Relaxed structures: P63/mmc WS2(0001) on Imma Ca3GeO(011)

8 cells of WS2(0001) on 2 of Ca3GeO(011), with [11-20] along [100]; the film is strained by +5.0% and +4.8% in the plane and −1.7% along its normal. The learned potential PET-MAD placed the film on the substrate, for up to three pairs of terminations. DFT then relaxed up to 6 Å on each side of the interface, with the rest of the substrate held and the rest of the film rigid, and the same atoms of each slab alone.

The strained slab of P63/mmc WS2(0001) alone (64 S and 32 W atoms), relaxed in r2SCAN+rVV10:
96
Lattice="6.6392 0 0 0 11.5154 0 0 0 34.56" pbc="T T F"
S 1.726 1.138 6.584
S 5.046 1.138 6.584
S 0.066 4.017 6.584
S 3.386 4.017 6.584
S 1.726 6.896 6.584
S 5.045 6.896 6.584
S 0.066 9.775 6.584
S 3.386 9.775 6.584
W 0.066 2.098 8.098
W 3.386 2.098 8.098
W 1.726 4.977 8.098
W 5.046 4.977 8.098
W 0.066 7.856 8.098
W 3.386 7.856 8.098
W 1.726 10.735 8.098
W 5.045 10.735 8.098
S 1.726 1.138 9.612
S 5.045 1.138 9.612
S 0.066 4.017 9.612
S 3.386 4.017 9.611
S 1.726 6.896 9.612
S 5.046 6.896 9.611
S 0.066 9.774 9.611
S 3.386 9.775 9.612
S 0.066 2.101 12.705
S 3.385 2.101 12.705
S 1.725 4.98 12.705
S 5.045 4.98 12.705
S 0.066 7.859 12.705
S 3.385 7.859 12.705
S 1.725 10.738 12.705
S 5.045 10.738 12.705
W 1.726 1.141 14.224
W 5.045 1.141 14.224
W 0.066 4.02 14.224
W 3.386 4.02 14.224
W 1.726 6.899 14.224
W 5.045 6.899 14.224
W 0.066 9.777 14.224
W 3.386 9.777 14.224
S 0.064 2.101 15.744
S 3.384 2.101 15.744
S 1.724 4.98 15.744
S 5.043 4.98 15.744
S 0.064 7.858 15.744
S 3.384 7.858 15.744
S 1.724 10.737 15.744
S 5.043 10.737 15.744
S 1.72 1.138 18.814
S 5.04 1.138 18.814
S 0.061 4.017 18.814
S 3.38 4.017 18.814
S 1.72 6.896 18.814
S 5.04 6.896 18.814
S 0.061 9.775 18.814
S 3.38 9.775 18.814
W 0.061 2.098 20.332
W 3.381 2.098 20.332
W 1.721 4.977 20.332
W 5.041 4.977 20.332
W 0.061 7.856 20.332
W 3.381 7.856 20.332
W 1.721 10.735 20.332
W 5.041 10.735 20.332
S 1.721 1.136 21.85
S 5.04 1.136 21.85
S 0.061 4.015 21.85
S 3.381 4.015 21.85
S 1.721 6.894 21.85
S 5.04 6.894 21.85
S 0.061 9.773 21.85
S 3.381 9.773 21.85
S 0.069 2.114 24.93
S 3.388 2.114 24.93
S 1.728 4.993 24.93
S 5.048 4.993 24.93
S 0.069 7.872 24.93
S 3.388 7.872 24.93
S 1.728 10.751 24.93
S 5.048 10.751 24.93
W 1.728 1.153 26.448
W 5.048 1.153 26.448
W 0.069 4.032 26.448
W 3.388 4.032 26.448
W 1.728 6.911 26.448
W 5.048 6.911 26.448
W 0.069 9.79 26.448
W 3.388 9.79 26.448
S 0.068 2.113 27.969
S 3.388 2.113 27.969
S 1.728 4.992 27.969
S 5.048 4.992 27.969
S 0.068 7.87 27.969
S 3.388 7.87 27.969
S 1.728 10.749 27.969
S 5.048 10.749 27.969

The interface (60 Ca, 20 Ge, 20 O, 64 S and 32 W atoms), relaxed in r2SCAN+rVV10:
196
Lattice="6.6392 0 0 0 11.5154 0 0 0 64" pbc="T T F"
O 0.006 11.458 7.239
Ca 1.613 0.976 7.993
Ca 5.054 0.988 8.011
Ca 4.976 6.719 8.349
Ge 0.01 3.837 8.374
Ca 1.678 6.717 8.36
Ge 3.327 9.311 8.427
Ca 0.005 9.697 8.368
Ca 3.32 3.828 8.601
O 3.32 1.823 9.572
O 0 7.543 9.617
Ca 3.32 11.263 10.717
Ca 6.638 5.524 10.885
Ge 3.32 5.67 10.992
Ca 1.626 2.587 11.09
Ca 5.012 2.589 11.095
Ca 1.657 8.467 11.105
Ca 4.987 8.468 11.104
Ge 0 11.419 11.068
O 6.638 3.745 12.397
O 3.319 9.52 12.391
Ca 1.66 4.883 13.596
Ca 4.979 4.883 13.596
Ca 1.66 10.64 13.596
Ca 4.979 10.64 13.596
Ge 3.32 1.831 13.708
Ge 0 7.589 13.708
Ca 0 2.002 13.948
Ca 3.32 7.76 13.948
O 3.32 5.681 15.075
O 0 11.439 15.075
Ca 3.32 3.603 16.201
Ca 0 9.36 16.201
Ge 0 3.773 16.441
Ge 3.32 9.531 16.441
Ca 1.66 0.722 16.553
Ca 4.979 0.722 16.553
Ca 1.66 6.48 16.553
Ca 4.979 6.48 16.553
O 3.32 1.855 17.793
O 0 7.613 17.793
Ca 1.66 2.989 19.034
Ca 4.979 2.989 19.034
Ca 1.66 8.746 19.034
Ca 4.979 8.746 19.034
Ge 3.32 5.695 19.145
Ge 0 11.453 19.145
Ca 3.32 0.108 19.386
Ca 0 5.866 19.386
O 0 3.787 20.512
O 3.32 9.545 20.512
Ca 0 1.709 21.638
Ca 3.32 7.467 21.638
Ge 3.32 1.88 21.878
Ge 0 7.638 21.878
Ca 1.66 4.586 21.99
Ca 4.979 4.586 21.99
Ca 1.66 10.344 21.99
Ca 4.979 10.344 21.99
O 3.32 5.719 23.231
O 0 11.477 23.231
Ca 1.66 1.095 24.471
Ca 4.979 1.095 24.471
Ca 1.66 6.853 24.471
Ca 4.979 6.853 24.471
Ge 0 3.801 24.583
Ge 3.32 9.559 24.583
Ca 3.32 3.972 24.823
Ca 0 9.73 24.823
O 3.32 1.894 25.949
O 0 7.651 25.949
Ca 0 5.573 27.075
Ca 3.32 11.331 27.075
Ge 3.32 5.744 27.316
Ge 0 11.502 27.316
Ca 1.66 2.692 27.427
Ca 4.979 2.692 27.427
Ca 1.66 8.45 27.427
Ca 4.979 8.45 27.427
O 6.637 3.786 28.628
O 3.321 9.568 28.632
Ge 6.628 7.642 29.883
Ca 4.913 4.749 29.96
Ca 1.569 5.003 30.02
Ca 1.601 10.492 30.004
Ca 4.931 10.701 29.956
Ca 0.121 1.938 30.121
Ge 3.317 1.94 30.145
Ca 3.478 7.713 30.174
O 6.632 0.019 31.482
O 3.356 5.734 31.495
Ge 0.028 3.661 32.438
Ge 3.329 9.779 32.392
Ca 3.053 3.875 32.742
Ca 5.065 1.048 32.821
Ca 5.356 6.258 32.85
Ca 6.333 9.519 32.78
Ca 1.682 0.739 32.874
Ca 2.078 7.093 33.047
O 0.141 7.615 33.36
S 1.794 2.831 35.345
S 3.463 5.71 35.34
S 0.111 11.46 35.33
S 5.101 2.827 35.35
S 0.134 5.673 35.409
S 1.83 8.628 35.44
S 5.075 8.617 35.42
S 3.445 11.472 35.368
W 1.804 0.928 36.879
W 5.08 0.939 36.891
W 0.12 3.774 36.885
W 3.457 3.764 36.878
W 1.774 6.683 36.897
W 5.138 6.685 36.895
W 0.126 9.529 36.904
W 3.457 9.572 36.94
S 1.793 2.83 38.386
S 5.101 2.833 38.402
S 0.135 5.697 38.408
S 3.455 5.703 38.36
S 1.784 8.586 38.43
S 5.12 8.582 38.431
S 0.125 11.48 38.358
S 3.442 11.507 38.415
S 1.792 0.918 41.501
S 5.111 0.918 41.501
S 0.132 3.797 41.501
S 3.451 3.797 41.501
S 1.792 6.676 41.501
S 5.111 6.676 41.501
S 0.132 9.555 41.501
S 3.451 9.555 41.501
W 1.792 2.837 43.02
W 5.112 2.837 43.02
W 0.132 5.716 43.02
W 3.452 5.716 43.02
W 1.792 8.595 43.02
W 5.112 8.595 43.02
W 0.132 11.474 43.02
W 3.452 11.474 43.02
S 1.79 0.918 44.54
S 5.11 0.918 44.54
S 0.13 3.797 44.54
S 3.45 3.797 44.54
S 1.79 6.676 44.54
S 5.11 6.676 44.54
S 0.13 9.555 44.54
S 3.45 9.555 44.54
S 1.786 2.834 47.609
S 5.106 2.834 47.609
S 0.127 5.713 47.609
S 3.446 5.713 47.609
S 1.786 8.592 47.609
S 5.106 8.592 47.609
S 0.127 11.471 47.609
S 3.446 11.471 47.609
W 1.787 0.916 49.128
W 5.107 0.916 49.128
W 0.127 3.795 49.128
W 3.447 3.795 49.128
W 1.787 6.673 49.128
W 5.107 6.673 49.128
W 0.127 9.552 49.128
W 3.447 9.552 49.128
S 1.787 2.833 50.645
S 5.107 2.833 50.645
S 0.127 5.712 50.645
S 3.447 5.712 50.645
S 1.787 8.59 50.645
S 5.107 8.59 50.645
S 0.127 11.469 50.645
S 3.447 11.469 50.645
S 1.794 0.932 53.725
S 5.114 0.932 53.725
S 0.135 3.811 53.725
S 3.454 3.811 53.725
S 1.794 6.689 53.725
S 5.114 6.689 53.725
S 0.135 9.568 53.725
S 3.454 9.568 53.725
W 1.794 2.849 55.244
W 5.114 2.849 55.244
W 0.135 5.728 55.244
W 3.454 5.728 55.244
W 1.794 8.607 55.244
W 5.114 8.607 55.244
W 0.135 11.486 55.244
W 3.454 11.486 55.244
S 1.794 0.93 56.765
S 5.114 0.93 56.765
S 0.135 3.809 56.765
S 3.454 3.809 56.765
S 1.794 6.688 56.765
S 5.114 6.688 56.765
S 0.135 9.567 56.765
S 3.454 9.567 56.765

The interface (60 Ca, 20 Ge, 20 O, 64 S and 32 W atoms), relaxed in r2SCAN+rVV10:
196
Lattice="6.6392 0 0 0 11.5154 0 0 0 67.2" pbc="T T F"
Ca 4.885 10.438 7.691
O 6.458 11.263 8.832
Ca 1.562 0.927 9.593
Ge 3.476 9.561 10.027
Ge 6.481 3.639 10.147
Ca 5.096 0.99 10.202
Ca 4.964 6.75 10.154
Ca 0.264 9.544 10.22
Ca 2.963 3.948 10.283
O 3.189 1.87 11.282
O 6.563 7.615 11.429
Ca 0.163 5.531 12.428
Ca 3.227 11.318 12.513
Ca 1.839 8.25 12.649
Ca 1.459 2.512 12.756
Ca 4.831 2.831 12.829
Ge 3.393 5.667 12.775
Ge 6.631 11.391 12.759
Ca 5.127 8.522 12.916
O 6.625 3.758 14.105
O 3.321 9.521 14.071
Ca 1.66 4.883 15.301
Ca 4.979 4.883 15.301
Ca 1.66 10.64 15.301
Ca 4.979 10.64 15.301
Ge 3.32 1.831 15.413
Ge 0 7.589 15.413
Ca 0 2.002 15.653
Ca 3.32 7.76 15.653
O 3.32 5.681 16.779
O 0 11.439 16.779
Ca 3.32 3.603 17.905
Ca 0 9.36 17.905
Ge 0 3.773 18.146
Ge 3.32 9.531 18.146
Ca 1.66 0.722 18.257
Ca 4.979 0.722 18.257
Ca 1.66 6.48 18.257
Ca 4.979 6.48 18.257
O 3.32 1.855 19.498
O 0 7.613 19.498
Ca 1.66 2.989 20.738
Ca 4.979 2.989 20.738
Ca 1.66 8.746 20.738
Ca 4.979 8.746 20.738
Ge 3.32 5.695 20.85
Ge 0 11.453 20.85
Ca 3.32 0.108 21.09
Ca 0 5.866 21.09
O 0 3.787 22.217
O 3.32 9.545 22.217
Ca 0 1.709 23.343
Ca 3.32 7.467 23.343
Ge 3.32 1.88 23.583
Ge 0 7.638 23.583
Ca 1.66 4.586 23.695
Ca 4.979 4.586 23.695
Ca 1.66 10.344 23.695
Ca 4.979 10.344 23.695
O 3.32 5.719 24.935
O 0 11.477 24.935
Ca 1.66 1.095 26.176
Ca 4.979 1.095 26.176
Ca 1.66 6.853 26.176
Ca 4.979 6.853 26.176
Ge 0 3.801 26.287
Ge 3.32 9.559 26.287
Ca 3.32 3.972 26.528
Ca 0 9.73 26.528
O 3.32 1.894 27.654
O 0 7.651 27.654
Ca 0 5.573 28.78
Ca 3.32 11.331 28.78
Ge 3.32 5.744 29.02
Ge 0 11.502 29.02
Ca 1.66 2.692 29.132
Ca 4.979 2.692 29.132
Ca 1.66 8.45 29.132
Ca 4.979 8.45 29.132
O 6.628 3.804 30.341
O 3.314 9.562 30.334
Ca 4.819 4.753 31.572
Ge 6.598 7.642 31.589
Ca 5.088 10.548 31.59
Ge 3.408 1.93 31.651
Ca 1.839 10.858 31.717
Ca 1.466 5.005 31.759
Ca 3.176 7.725 31.915
Ca 0.108 2.003 31.968
O 6.607 11.457 33.004
O 3.239 5.638 33.174
Ca 0.439 9.476 34.123
Ca 3.055 3.574 34.201
Ca 5.172 6.573 34.159
Ge 3.526 9.595 34.151
Ge 6.522 3.878 34.308
Ca 5.15 0.807 34.453
Ca 1.586 6.534 35.25
O 6.512 7.802 35.437
Ca 4.897 8.812 36.497
S 4.872 1.14 38.342
S 1.552 1.154 38.345
S 3.203 4.02 38.327
S 6.537 4.016 38.33
S 1.565 6.886 38.357
S 4.859 6.852 38.402
S 3.185 9.8 38.424
S 6.569 9.813 38.419
W 1.544 3.064 39.849
W 4.878 3.069 39.839
W 3.209 0.215 39.879
W 6.536 0.221 39.879
W 3.195 5.911 39.877
W 6.548 5.901 39.866
W 1.56 8.796 39.899
W 4.872 8.818 39.903
S 1.553 1.169 41.379
S 4.872 1.172 41.367
S 3.213 4 41.36
S 6.529 4.005 41.37
S 1.549 6.874 41.383
S 4.877 6.873 41.376
S 3.212 9.795 41.397
S 6.539 9.796 41.389
S 3.218 2.108 44.448
S 6.538 2.108 44.448
S 1.558 4.987 44.448
S 4.878 4.987 44.448
S 3.218 7.865 44.448
S 6.538 7.865 44.448
S 1.558 10.744 44.448
S 4.878 10.744 44.448
W 3.219 0.189 45.967
W 6.538 0.189 45.967
W 1.559 3.068 45.967
W 4.878 3.068 45.967
W 3.219 5.947 45.967
W 6.538 5.947 45.967
W 1.559 8.825 45.967
W 4.878 8.825 45.967
S 3.217 2.108 47.487
S 6.536 2.108 47.487
S 1.557 4.987 47.487
S 4.876 4.987 47.487
S 3.217 7.865 47.487
S 6.536 7.865 47.487
S 1.557 10.744 47.487
S 4.876 10.744 47.487
S 3.213 0.192 50.557
S 6.533 0.192 50.557
S 1.553 3.07 50.557
S 4.873 3.07 50.557
S 3.213 5.949 50.557
S 6.533 5.949 50.557
S 1.553 8.828 50.557
S 4.873 8.828 50.557
W 3.214 2.11 52.075
W 6.533 2.11 52.075
W 1.554 4.989 52.075
W 4.874 4.989 52.075
W 3.214 7.868 52.075
W 6.533 7.868 52.075
W 1.554 10.747 52.075
W 4.874 10.747 52.075
S 3.214 0.193 53.593
S 6.533 0.193 53.593
S 1.554 3.072 53.593
S 4.873 3.072 53.593
S 3.214 5.951 53.593
S 6.533 5.951 53.593
S 1.554 8.83 53.593
S 4.873 8.83 53.593
S 3.221 2.094 56.673
S 6.541 2.094 56.673
S 1.561 4.973 56.673
S 4.881 4.973 56.673
S 3.221 7.852 56.673
S 6.541 7.852 56.673
S 1.561 10.731 56.673
S 4.881 10.731 56.673
W 3.221 0.177 58.192
W 6.541 0.177 58.192
W 1.561 3.056 58.192
W 4.881 3.056 58.192
W 3.221 5.934 58.192
W 6.541 5.934 58.192
W 1.561 8.813 58.192
W 4.881 8.813 58.192
S 3.221 2.096 59.712
S 6.541 2.096 59.712
S 1.561 4.975 59.712
S 4.881 4.975 59.712
S 3.221 7.854 59.712
S 6.541 7.854 59.712
S 1.561 10.732 59.712
S 4.881 10.732 59.712
